Relaxed structures: R-3m GeSb2Te4(0001) on Cm ScAl3N4(010) [wurtzite (11-20)]

7 cells of GeSb2Te4(0001) on 2 of ScAl3N4(010), with [5-4-10] along [001]; the film is strained by +3.6% and −0.8% in the plane and −1.5% along its normal. The learned potential PET-MAD placed the film on the substrate, for up to three pairs of terminations. DFT then relaxed up to 6 Å on each side of the interface, with the rest of the substrate held and the rest of the film rigid, and the same atoms of each slab alone.

The strained slab of R-3m GeSb2Te4(0001) alone (14 Ge, 28 Sb and 56 Te atoms), relaxed in r2SCAN+rVV10:
98
Lattice="-11.1839 0 0 -5.5923 -10.1111 0 0 0 38.4" pbc="T T F"
Te -13.753 -9.223 7.134
Te -9.759 -7.778 7.134
Te -5.765 -6.334 7.134
Te -12.954 -4.889 7.134
Te -8.96 -3.445 7.134
Te -4.966 -2 7.134
Te -0.971 -0.556 7.134
Sb -4.998 -8.727 8.803
Sb -12.188 -7.282 8.803
Sb -8.193 -5.838 8.803
Sb -4.199 -4.393 8.803
Sb -11.389 -2.949 8.803
Sb -7.394 -1.504 8.803
Sb -3.4 -0.06 8.803
Te -11.422 -9.66 10.79
Te -7.427 -8.216 10.79
Te -14.617 -6.772 10.79
Te -10.623 -5.327 10.79
Te -6.628 -3.883 10.79
Te -2.634 -2.438 10.79
Te -9.824 -0.994 10.79
Ge -13.865 -9.154 12.426
Ge -9.871 -7.71 12.426
Ge -5.877 -6.265 12.426
Ge -13.066 -4.821 12.426
Ge -9.072 -3.376 12.426
Ge -5.078 -1.932 12.426
Ge -1.083 -0.487 12.426
Te -9.083 -10.108 14.094
Te -5.089 -8.664 14.094
Te -12.278 -7.22 14.094
Te -8.284 -5.775 14.094
Te -4.29 -4.331 14.094
Te -11.479 -2.886 14.094
Te -7.485 -1.442 14.094
Sb -11.49 -9.617 16.077
Sb -7.495 -8.173 16.077
Sb -14.685 -6.728 16.077
Sb -10.691 -5.284 16.077
Sb -6.696 -3.839 16.077
Sb -2.702 -2.395 16.077
Sb -9.892 -0.95 16.077
Te -13.906 -9.126 17.748
Te -9.912 -7.681 17.748
Te -5.918 -6.237 17.748
Te -13.107 -4.793 17.748
Te -9.113 -3.348 17.748
Te -5.119 -1.904 17.748
Te -1.125 -0.459 17.748
Te -5.044 -8.69 20.647
Te -12.233 -7.245 20.647
Te -8.239 -5.801 20.647
Te -4.245 -4.357 20.647
Te -11.434 -2.912 20.647
Te -7.44 -1.468 20.647
Te -3.446 -0.023 20.647
Sb -11.449 -9.651 22.319
Sb -7.455 -8.206 22.319
Sb -14.645 -6.762 22.319
Sb -10.65 -5.317 22.319
Sb -6.656 -3.873 22.319
Sb -2.662 -2.428 22.319
Sb -9.851 -0.984 22.319
Te -13.86 -9.153 24.302
Te -9.865 -7.708 24.302
Te -5.871 -6.264 24.302
Te -13.06 -4.819 24.302
Te -9.066 -3.375 24.302
Te -5.072 -1.93 24.302
Te -1.077 -0.486 24.302
Ge -5.078 -8.673 25.975
Ge -12.267 -7.228 25.975
Ge -8.273 -5.784 25.975
Ge -4.279 -4.339 25.975
Ge -11.468 -2.895 25.975
Ge -7.474 -1.45 25.975
Ge -3.48 -0.006 25.975
Te -11.52 -9.601 27.61
Te -7.525 -8.157 27.61
Te -14.715 -6.712 27.61
Te -10.721 -5.268 27.61
Te -6.726 -3.824 27.61
Te -2.732 -2.379 27.61
Te -9.922 -0.935 27.61
Sb -13.947 -9.097 29.597
Sb -9.953 -7.653 29.597
Sb -5.959 -6.208 29.597
Sb -13.148 -4.764 29.597
Sb -9.154 -3.32 29.597
Sb -5.16 -1.875 29.597
Sb -1.165 -0.431 29.597
Te -9.189 -10.039 31.266
Te -5.194 -8.595 31.266
Te -12.384 -7.15 31.266
Te -8.39 -5.706 31.266
Te -4.396 -4.261 31.266
Te -11.585 -2.817 31.266
Te -7.591 -1.373 31.266
